Relaxed surfaces of ScBC (P63/mmc)

Miller indices refer to the conventional cell with roughly a = 3.0 Å, c = 7.2 Å. A slab's termination, or an adsorbate's site, needn't be the most stable one. Unless it was free, the lattice is the bulk crystal's, which may come from another functional.

A (0001) slab (8 B, 8 C and 8 Sc atoms), relaxed in r2SCAN:
24
Lattice="2.9099 0 0 0 5.0401 0 0 0 29.5184" pbc="T T F"
Sc 0 4.946 7.552
C 1.455 0.858 9.275
B 0 1.721 9.25
C 0 3.359 9.321
B 1.455 4.162 9.272
Sc 0 0.002 11.107
Sc 1.455 2.519 11.136
B 1.455 0.84 12.928
C 0 1.68 12.94
B 0 3.36 12.945
C 1.455 4.198 12.927
Sc 0 -0.001 14.763
Sc 1.455 2.521 14.755
C 1.455 0.84 16.578
B 0 1.68 16.59
C 0 3.362 16.591
B 1.455 4.2 16.573
Sc 0 0.002 18.382
Sc 1.455 2.518 18.411
C 0 1.662 20.244
B 0 3.398 20.246
C 1.455 4.201 20.198
B 1.455 0.799 20.268
Sc 1.455 2.614 21.967

A (0001) slab (4 B, 4 C and 4 Sc atoms), relaxed in r2SCAN with the first 6 atoms held:
12
Lattice="2.9099 0 0 -1.455 2.52 0 0 0 27.6911" pbc="T T F"
C 1.455 0.84 11.105
B 0 1.68 11.105
Sc 0 0 12.932
B 1.455 0.84 14.759
C 0 1.68 14.759
Sc 0 0 16.587
B 1.455 0.84 7.437
C 0 1.68 7.548
Sc 0 0 9.319
C 1.455 0.84 18.408
B 0 1.68 18.427
Sc 0 0 20.195

A (10-12) slab (10 B, 10 C and 10 Sc atoms), relaxed in r2SCAN:
30
Lattice="2.9099 0 0 0 8.8785 0 0 0 23.8901" pbc="T T F"
B 1.455 1.167 7.578
C 0 5.658 7.633
Sc 0 3.103 7.662
Sc 1.455 7.5 7.709
B 1.455 5.099 8.117
C 0 0.613 8.163
C 1.455 4.073 9.51
B 0 8.495 9.507
Sc 1.455 1.608 9.895
Sc 0 6.046 9.904
B 0 3.572 10.176
C 1.455 7.996 10.191
C 0 2.61 11.589
B 1.455 7.045 11.609
Sc 0 0.148 11.945
Sc 1.455 4.587 11.945
B 1.455 2.128 12.281
C 0 6.563 12.301
C 1.455 1.177 13.7
B 0 5.602 13.714
Sc 0 3.128 13.986
Sc 1.455 7.566 13.995
B 0 0.678 14.383
C 1.455 5.101 14.381
C 0 8.56 15.727
B 1.455 4.075 15.773
Sc 1.455 1.673 16.181
Sc 0 6.071 16.228
C 0 3.516 16.257
B 1.455 8.007 16.312

A (10-13) slab (24 B, 24 C and 24 Sc atoms), relaxed in r2SCAN:
72
Lattice="2.9099 0 0 0 21.0314 0 0 0 25.4097" pbc="T T F"
Sc 0 2.955 7.411
C 0 5.24 7.861
C 1.455 15.698 7.952
B 1.455 4.615 8.24
Sc 0 17.381 8.223
Sc 1.455 7.016 8.29
B 0 14.986 8.288
B 1.455 9.472 8.609
B 0 19.869 8.604
Sc 0 11.31 9.03
Sc 1.455 0.732 9.052
C 0 8.825 9.088
C 1.455 19.243 9.066
C 1.455 3.298 9.377
C 0 13.771 9.384
B 0 2.629 9.882
B 1.455 13.17 9.896
Sc 0 5.133 10.152
B 0 7.591 10.228
Sc 1.455 15.611 10.202
B 1.455 18.064 10.232
C 1.455 6.965 10.798
C 0 17.437 10.797
C 0 1.406 11.045
Sc 1.455 9.455 10.962
C 1.455 11.933 11.031
Sc 0 19.952 10.968
B 1.455 0.798 11.615
B 0 11.323 11.599
Sc 1.455 3.277 11.854
Sc 0 13.781 11.861
B 1.455 5.755 12.014
B 0 16.255 12.027
C 0 5.129 12.587
C 1.455 15.643 12.608
Sc 0 7.629 12.708
Sc 1.455 18.129 12.702
C 0 10.114 12.802
C 1.455 20.628 12.823
B 1.455 9.502 13.383
B 0 20.003 13.396
Sc 1.455 11.976 13.548
Sc 0 1.448 13.555
B 0 3.927 13.795
B 1.455 14.434 13.811
C 1.455 3.319 14.365
Sc 1.455 5.805 14.442
C 0 13.824 14.379
Sc 0 16.302 14.448
C 1.455 8.32 14.613
C 0 18.792 14.612
B 0 7.693 15.178
Sc 0 10.146 15.208
B 1.455 18.166 15.182
Sc 1.455 20.624 15.258
B 1.455 2.097 15.528
B 0 12.587 15.514
C 0 1.428 16.033
C 1.455 11.986 16.026
C 0 6.514 16.343
C 1.455 16.932 16.322
Sc 0 3.993 16.358
Sc 1.455 14.447 16.38
B 1.455 5.888 16.806
B 0 16.285 16.801
B 1.455 10.771 17.122
Sc 0 18.742 17.12
B 0 0.111 17.17
Sc 1.455 8.376 17.187
C 0 10.059 17.458
C 1.455 20.517 17.549
Sc 1.455 1.771 17.998

A (11-24) slab (18 B, 18 C and 18 Sc atoms), relaxed in r2SCAN:
54
Lattice="5.0401 0 0 0 9.3432 0 0 0 24.0057" pbc="T T F"
Sc 2.526 3.892 7.389
Sc 2.514 8.563 7.389
B 1.757 1.586 7.632
B 3.283 6.257 7.632
C 3.301 1.596 7.664
C 1.739 6.268 7.664
B 4.207 0.561 8.516
Sc 5.019 2.9 8.501
B 0.833 5.233 8.516
Sc 0.022 7.571 8.501
C 0.859 0.553 8.562
C 4.181 5.224 8.562
C 1.674 4.311 9.718
B 3.351 4.32 9.717
B 1.69 8.991 9.717
C 3.366 8.983 9.718
Sc 2.521 2 9.797
Sc 2.519 6.672 9.797
B 0.833 3.388 10.838
C 4.194 3.386 10.844
C 0.846 8.058 10.844
B 4.207 8.06 10.838
Sc 0 1.052 10.865
Sc 0 5.724 10.865
Sc 2.52 0.14 12.003
C 1.672 2.476 12.003
B 3.362 2.476 12.003
Sc 2.52 4.812 12.003
B 1.678 7.148 12.003
C 3.368 7.148 12.003
Sc 0 3.899 13.14
Sc 0 8.571 13.14
B 0.833 1.564 13.168
C 4.194 1.566 13.161
C 0.846 6.237 13.161
B 4.207 6.235 13.168
Sc 2.521 2.952 14.209
Sc 2.519 7.623 14.209
C 1.674 0.641 14.287
B 3.351 0.632 14.289
B 1.69 5.304 14.289
C 3.366 5.312 14.287
C 0.859 4.399 15.444
C 4.181 9.071 15.444
Sc 5.019 2.052 15.504
B 4.207 4.391 15.49
Sc 0.022 6.724 15.504
B 0.833 9.062 15.49
C 3.301 3.356 16.341
C 1.739 8.028 16.341
B 1.757 3.366 16.374
B 3.283 8.038 16.374
Sc 2.526 1.06 16.617
Sc 2.514 5.732 16.617

A (0001) slab (16 B, 16 C and 16 Sc atoms), relaxed in r2SCAN:
48
Lattice="2.9099 0 0 0 10.0802 0 0 0 29.5184" pbc="T T F"
Sc 0 0.035 7.54
Sc 1.455 7.484 7.556
B 1.455 4.189 9.249
C 1.455 0.891 9.278
B 0 1.761 9.259
C 0 3.386 9.323
C 1.455 5.833 9.327
B 0 6.621 9.265
C 0 8.39 9.277
B 1.455 9.25 9.259
Sc 0 0.006 11.107
Sc 1.455 2.521 11.136
Sc 1.455 7.556 11.1
Sc 0 5.039 11.156
B 1.455 0.838 12.935
C 0 1.678 12.935
B 0 3.356 12.948
C 1.455 4.199 12.94
B 1.455 5.884 12.938
C 0 6.722 12.937
B 0 8.402 12.924
C 1.455 9.241 12.927
Sc 1.455 2.521 14.758
Sc 0 5.039 14.76
Sc 1.455 7.562 14.758
Sc 0 10.079 14.761
C 1.455 0.842 16.584
B 0 1.682 16.583
C 0 3.359 16.591
B 1.455 4.198 16.594
C 1.455 5.878 16.581
B 0 6.717 16.58
C 0 8.401 16.579
B 1.455 9.244 16.571
Sc 0 -0.001 18.383
Sc 1.455 2.514 18.411
Sc 0 5.045 18.418
Sc 1.455 7.561 18.363
C 0 1.629 20.241
C 1.455 4.21 20.241
C 0 6.767 20.192
C 1.455 9.215 20.196
B 1.455 0.759 20.26
B 0 3.35 20.26
B 1.455 5.979 20.254
B 0 8.411 20.27
Sc 1.455 2.485 21.978
Sc 0 5.116 21.962
